Relaxed structures: P-6m2 WC(10-10) on Fd-3m LaRu2(111)

10 cells of WC(10-10) on 3 of LaRu2(111), with [0001] along [10-1]; the film is strained by −3.1% and −4.4% in the plane and +2.2% along its normal. The learned potential PET-MAD placed the film on the substrate, for up to three pairs of terminations. DFT then relaxed up to 6 Å on each side of the interface, with the rest of the substrate held and the rest of the film rigid, and the same atoms of each slab alone.

The interface (50 C, 18 La, 36 Ru and 50 W atoms), relaxed in r2SCAN+rVV10:
154
Lattice="5.4147 0 0 -2.7073 14.0677 0 0 0 38.4" pbc="T T F"
La 2.704 4.685 6.579
La -0.004 9.374 6.579
La 2.704 14.064 6.579
Ru 2.702 0.001 8.09
Ru 1.372 2.322 8.087
Ru 4.055 2.333 8.091
Ru -0.005 4.69 8.09
Ru -1.336 7.011 8.087
Ru 1.348 7.022 8.091
Ru 2.702 9.38 8.09
Ru -1.36 11.712 8.091
Ru 1.372 11.701 8.087
La 2.695 4.685 9.832
La -0.012 9.374 9.832
La 2.695 14.063 9.832
Ru -0.011 3.122 10.274
Ru 2.696 7.812 10.274
Ru -0.011 12.501 10.274
La 2.7 1.561 10.911
La -0.007 6.25 10.911
La 2.7 10.939 10.911
Ru 0 1.563 12.549
Ru 1.354 3.908 12.549
Ru 4.061 3.908 12.549
Ru 2.707 6.252 12.549
Ru -1.354 8.597 12.549
Ru 1.354 8.597 12.549
Ru 0 10.941 12.549
Ru -1.354 13.286 12.549
Ru 1.354 13.286 12.549
La 2.648 1.634 14.135
La -0.029 6.348 14.245
La 2.704 10.993 14.183
Ru 0.002 0.072 14.715
Ru 2.583 4.871 14.655
Ru -0.095 9.497 14.697
La -0.132 3.261 15.271
La 2.63 7.966 15.341
La 0.048 12.633 15.294
Ru 3.938 0.957 16.833
Ru 2.396 3.104 16.884
Ru 3.994 5.705 16.943
Ru 1.081 0.909 17.044
Ru -0.901 10.197 16.995
Ru 1.49 10.37 17.011
Ru 2.939 12.466 17.043
Ru 1.651 5.385 17.158
Ru -0.024 7.767 17.185
La -0.585 3.243 18.659
La 0.423 12.948 18.744
La 2.787 8.222 18.752
Ru 0.307 6.233 19.129
Ru 1.836 1.628 19.195
Ru 3.118 11.463 19.189
C 1.793 3.062 20.75
C 1.749 5.972 20.745
C 1.817 0.335 20.799
C -0.882 5.917 20.822
C -0.933 11.569 20.778
C 1.831 11.561 20.818
C 4.47 0.293 20.959
C 4.485 3.138 21.031
C -0.94 8.72 20.973
C 1.804 8.745 21.005
W 3.15 4.527 21.626
W 0.442 10.146 21.641
W -2.256 12.967 21.649
W 0.444 1.694 21.682
W 3.159 1.707 21.707
W 0.459 4.534 21.661
W 0.447 7.346 21.695
W 3.158 7.32 21.716
W 3.155 10.146 21.692
W 0.457 12.971 21.725
C 1.801 4.523 23.345
C 1.796 1.71 23.375
C 4.511 1.714 23.411
C 4.507 4.527 23.363
C -0.907 7.332 23.399
C 1.801 7.335 23.394
C -0.901 10.156 23.371
C 1.792 10.156 23.371
C -0.915 12.969 23.374
C 1.808 12.964 23.387
W 0.448 0.308 24.261
W 3.153 0.305 24.263
W 0.449 3.121 24.253
W 3.154 3.123 24.25
W 0.446 5.926 24.256
W 3.153 5.925 24.255
W 0.447 8.749 24.256
W 3.154 8.745 24.262
W 0.445 11.559 24.255
W 3.153 11.56 24.254
C 1.8 0.305 25.95
C 4.507 0.305 25.95
C 1.8 3.118 25.95
C 4.507 3.118 25.95
C -0.907 5.932 25.95
C 1.8 5.932 25.95
C -0.907 8.745 25.95
C 1.8 8.745 25.95
C -0.907 11.559 25.95
C 1.8 11.559 25.95
W 0.447 1.712 26.825
W 3.154 1.712 26.825
W 0.447 4.525 26.825
W 3.154 4.525 26.825
W 0.447 7.339 26.825
W 3.154 7.339 26.825
W 0.447 10.152 26.825
W 3.154 10.152 26.825
W -2.26 12.966 26.825
W 0.447 12.966 26.825
C 1.797 1.712 28.526
C 4.505 1.712 28.526
C 1.797 4.525 28.526
C 4.505 4.525 28.526
C -0.91 7.338 28.526
C 1.797 7.338 28.526
C -0.91 10.152 28.526
C 1.797 10.152 28.526
C -0.91 12.966 28.526
C 1.797 12.966 28.526
W 0.446 0.305 29.409
W 3.153 0.305 29.409
W 0.446 3.118 29.409
W 3.153 3.118 29.409
W 0.446 5.932 29.409
W 3.153 5.932 29.409
W 0.446 8.745 29.409
W 3.153 8.745 29.409
W 0.446 11.559 29.409
W 3.153 11.559 29.409
C 1.797 0.303 31.107
C 4.504 0.303 31.107
C 1.797 3.116 31.107
C 4.504 3.116 31.107
C -0.91 5.93 31.107
C 1.797 5.93 31.107
C -0.91 8.743 31.107
C 1.797 8.743 31.107
C -0.91 11.557 31.107
C 1.797 11.557 31.107
W 0.445 1.71 31.912
W 3.152 1.71 31.912
W 0.445 4.524 31.912
W 3.152 4.524 31.912
W 0.445 7.338 31.912
W 3.152 7.338 31.912
W 0.445 10.151 31.912
W 3.152 10.151 31.912
W -2.262 12.965 31.912
W 0.445 12.965 31.912

The slab of Fd-3m LaRu2(111) alone (18 La and 36 Ru atoms), relaxed in r2SCAN+rVV10:
54
Lattice="5.4147 0 0 -2.7073 14.0677 0 0 0 25.6" pbc="T T F"
La 2.704 4.685 6.586
La -0.004 9.374 6.586
La 2.704 14.064 6.586
Ru 2.702 0.001 8.098
Ru 1.372 2.322 8.094
Ru 4.055 2.333 8.098
Ru -0.005 4.69 8.098
Ru -1.336 7.011 8.094
Ru 1.348 7.022 8.098
Ru 2.702 9.38 8.098
Ru -1.36 11.712 8.098
Ru 1.372 11.701 8.094
La 2.695 4.685 9.84
La -0.012 9.374 9.84
La 2.695 14.063 9.84
Ru -0.011 3.122 10.281
Ru 2.696 7.812 10.281
Ru -0.011 12.501 10.281
La 2.7 1.561 10.919
La -0.007 6.25 10.919
La 2.7 10.939 10.919
Ru 0 1.563 12.556
Ru 1.354 3.908 12.556
Ru 4.061 3.908 12.556
Ru 2.707 6.252 12.556
Ru -1.354 8.597 12.556
Ru 1.354 8.597 12.556
Ru 0 10.941 12.556
Ru -1.354 13.286 12.556
Ru 1.354 13.286 12.556
La 2.72 1.57 14.248
La 2.712 10.949 14.248
La 0.016 6.261 14.251
Ru 0.013 0.007 14.664
Ru 2.746 4.705 14.665
Ru 0.001 9.392 14.666
La 0.023 3.138 15.33
La 2.716 7.83 15.335
La 0.01 12.516 15.333
Ru 1.254 0.712 17.073
Ru 4.184 0.715 17.074
Ru 2.718 3.242 17.075
Ru 1.469 5.405 17.079
Ru 3.951 5.405 17.076
Ru 0.008 7.934 17.076
Ru -1.233 10.097 17.075
Ru 1.251 10.095 17.075
Ru 2.719 12.621 17.078
Ru 2.722 1.554 18.788
La 0.012 3.119 18.787
Ru 0.004 6.251 18.79
La 2.713 7.819 18.797
Ru 2.72 10.934 18.793
La 0.015 12.493 18.791

The strained slab of P-6m2 WC(10-10) alone (50 C and 50 W atoms), relaxed in r2SCAN+rVV10:
100
Lattice="5.4147 0 0 -2.7073 14.0677 0 0 0 24" pbc="T T F"
C 1.802 0.297 6.516
C 4.51 0.297 6.516
C 1.802 3.111 6.516
C 4.51 3.111 6.516
C -0.905 5.924 6.516
C 1.802 5.924 6.516
C -0.905 8.738 6.516
C 1.802 8.738 6.516
C -0.905 11.551 6.516
C 1.802 11.551 6.516
W 0.449 1.704 7.203
W 3.156 1.704 7.203
W 0.449 4.517 7.203
W 3.156 4.517 7.203
W 0.449 7.331 7.203
W 3.156 7.331 7.203
W 0.449 10.144 7.203
W 3.157 10.144 7.203
W -2.258 12.958 7.203
W 0.449 12.958 7.203
C 1.802 1.703 8.924
C 4.51 1.703 8.924
C 1.803 4.517 8.924
C 4.51 4.517 8.924
C -0.905 7.33 8.924
C 1.802 7.33 8.924
C -0.905 10.144 8.924
C 1.803 10.144 8.924
C -0.905 12.957 8.924
C 1.802 12.957 8.924
W 0.449 0.297 9.795
W 3.156 0.297 9.795
W 0.449 3.11 9.795
W 3.156 3.11 9.795
W 0.449 5.924 9.795
W 3.156 5.924 9.795
W 0.449 8.737 9.795
W 3.156 8.737 9.795
W 0.449 11.551 9.795
W 3.156 11.551 9.795
C 1.802 0.296 11.491
C 4.51 0.296 11.491
C 1.802 3.11 11.491
C 4.51 3.11 11.491
C -0.905 5.923 11.491
C 1.802 5.923 11.491
C -0.905 8.737 11.491
C 1.802 8.737 11.491
C -0.905 11.551 11.491
C 1.802 11.551 11.491
W 0.449 1.703 12.365
W 3.157 1.703 12.365
W 0.449 4.517 12.365
W 3.157 4.517 12.365
W 0.449 7.33 12.365
W 3.157 7.33 12.365
W 0.449 10.144 12.365
W 3.157 10.144 12.365
W -2.258 12.957 12.365
W 0.449 12.957 12.365
C 1.8 1.703 14.067
C 4.507 1.703 14.067
C 1.8 4.517 14.067
C 4.507 4.517 14.067
C -0.907 7.33 14.067
C 1.8 7.33 14.067
C -0.907 10.144 14.067
C 1.8 10.144 14.067
C -0.907 12.957 14.067
C 1.8 12.957 14.067
W 0.448 0.296 14.949
W 3.156 0.296 14.949
W 0.448 3.11 14.949
W 3.156 3.11 14.949
W 0.448 5.923 14.949
W 3.156 5.923 14.949
W 0.448 8.737 14.949
W 3.156 8.737 14.949
W 0.448 11.551 14.949
W 3.156 11.551 14.949
C 1.799 0.294 16.647
C 4.507 0.294 16.647
C 1.799 3.108 16.647
C 4.507 3.108 16.647
C -0.908 5.921 16.647
C 1.799 5.921 16.647
C -0.908 8.735 16.647
C 1.799 8.735 16.647
C -0.908 11.548 16.647
C 1.799 11.548 16.647
W 0.447 1.702 17.453
W 3.155 1.702 17.453
W 0.447 4.516 17.453
W 3.155 4.516 17.453
W 0.447 7.329 17.453
W 3.155 7.329 17.453
W 0.447 10.143 17.453
W 3.155 10.143 17.453
W -2.26 12.956 17.453
W 0.447 12.956 17.453

The interface (50 C, 18 La, 36 Ru and 50 W atoms), relaxed in r2SCAN+rVV10:
154
Lattice="5.4147 0 0 -2.7073 14.0677 0 0 0 40.32" pbc="T T F"
La 2.712 1.558 7.248
La 0.004 6.247 7.248
La 2.712 10.936 7.248
Ru 0.021 3.115 7.275
Ru 2.729 7.804 7.275
Ru 0.021 12.493 7.275
Ru -0.003 1.444 9.022
Ru 1.453 3.965 9.029
Ru 3.977 3.952 9.029
Ru 2.704 6.133 9.022
Ru 1.27 8.641 9.029
Ru -1.254 8.654 9.029
Ru -0.003 10.822 9.022
Ru -1.438 13.33 9.029
Ru 1.453 13.343 9.029
La 2.705 1.56 10.705
La -0.002 6.25 10.705
La 2.705 10.939 10.705
Ru 2.708 4.682 11.4
Ru 0 9.372 11.4
Ru 2.708 14.061 11.4
La -0.001 3.12 11.793
La 2.706 7.81 11.793
La -0.001 12.499 11.793
Ru 1.354 0.781 13.518
Ru 4.061 0.781 13.518
Ru 2.707 3.126 13.518
Ru 1.354 5.471 13.518
Ru 4.061 5.471 13.518
Ru 0 7.815 13.518
Ru -1.354 10.16 13.518
Ru 1.354 10.16 13.518
Ru 2.707 12.505 13.518
La -0.025 3.138 15.137
La 2.688 7.864 15.146
La -0.05 12.507 15.128
Ru 2.656 1.561 15.72
Ru -0.026 6.305 15.709
Ru 2.626 10.979 15.739
La 2.722 4.671 16.309
La -0.003 9.409 16.332
La 2.678 14.02 16.305
Ru 1.746 2.006 17.864
Ru 4.359 2.324 17.945
Ru 0.09 4.427 17.942
Ru -0.937 6.756 17.867
Ru 1.608 11.595 17.941
Ru 0.007 13.673 17.938
Ru 1.64 7.045 17.963
Ru 2.807 9.121 17.955
Ru -1.329 11.631 18.028
La 0.16 9.286 19.84
La 2.765 4.495 19.859
La 2.659 14.04 19.921
C 1.403 1.108 22.108
C 4.155 1.105 22.108
C 1.455 3.944 22.093
C 4.106 3.942 22.095
C -1.282 6.745 22.143
C 1.43 6.748 22.145
C -1.247 9.563 22.096
C 1.402 9.562 22.102
C -1.296 12.395 22.138
C 1.442 12.395 22.115
W 0.074 2.53 22.841
W 2.783 10.968 22.842
W 2.781 2.522 22.857
W 0.074 5.333 22.854
W 2.782 5.36 22.929
W 0.073 8.141 22.91
W 2.782 8.167 22.851
W 0.075 10.982 22.877
W 0.076 13.787 22.858
W -2.629 13.777 22.965
C 1.426 2.53 24.564
C 4.136 2.53 24.565
C 1.421 5.343 24.59
C 4.14 5.343 24.591
C -1.285 8.158 24.584
C 1.433 8.158 24.584
C -1.282 10.972 24.572
C 1.43 10.972 24.571
C -1.272 13.785 24.605
C 1.42 13.785 24.602
W 0.074 1.129 25.465
W 2.781 1.128 25.458
W 0.073 3.934 25.453
W 2.781 3.933 25.46
W 0.074 6.752 25.463
W 2.781 6.751 25.464
W 0.074 9.566 25.459
W 2.781 9.566 25.452
W 0.074 12.374 25.461
W 2.781 12.374 25.467
C 1.427 1.124 27.155
C 4.134 1.124 27.155
C 1.427 3.937 27.155
C 4.134 3.937 27.155
C -1.281 6.751 27.155
C 1.427 6.751 27.155
C -1.281 9.564 27.155
C 1.427 9.564 27.155
C -1.281 12.378 27.155
C 1.427 12.378 27.155
W 0.074 2.53 28.03
W 2.781 2.53 28.03
W 0.074 5.344 28.03
W 2.781 5.344 28.03
W 0.074 8.158 28.03
W 2.781 8.158 28.03
W 0.074 10.971 28.03
W 2.781 10.971 28.03
W -2.634 13.785 28.03
W 0.074 13.785 28.03
C 1.424 2.53 29.731
C 4.132 2.53 29.731
C 1.424 5.344 29.731
C 4.132 5.344 29.731
C -1.283 8.158 29.731
C 1.424 8.158 29.731
C -1.283 10.971 29.731
C 1.424 10.971 29.731
C -1.283 13.785 29.731
C 1.424 13.785 29.731
W 0.073 1.124 30.613
W 2.78 1.124 30.613
W 0.073 3.937 30.613
W 2.78 3.937 30.613
W 0.073 6.751 30.613
W 2.78 6.751 30.613
W 0.073 9.564 30.613
W 2.78 9.564 30.613
W 0.073 12.378 30.613
W 2.78 12.378 30.613
C 1.424 1.122 32.311
C 4.131 1.122 32.311
C 1.424 3.935 32.311
C 4.131 3.935 32.311
C -1.283 6.749 32.311
C 1.424 6.749 32.311
C -1.284 9.562 32.311
C 1.424 9.562 32.311
C -1.284 12.376 32.311
C 1.424 12.376 32.311
W 0.072 2.529 33.117
W 2.779 2.529 33.117
W 0.072 5.343 33.117
W 2.779 5.343 33.117
W 0.072 8.156 33.117
W 2.779 8.156 33.117
W 0.072 10.97 33.117
W 2.779 10.97 33.117
W -2.635 13.784 33.117
W 0.072 13.784 33.117
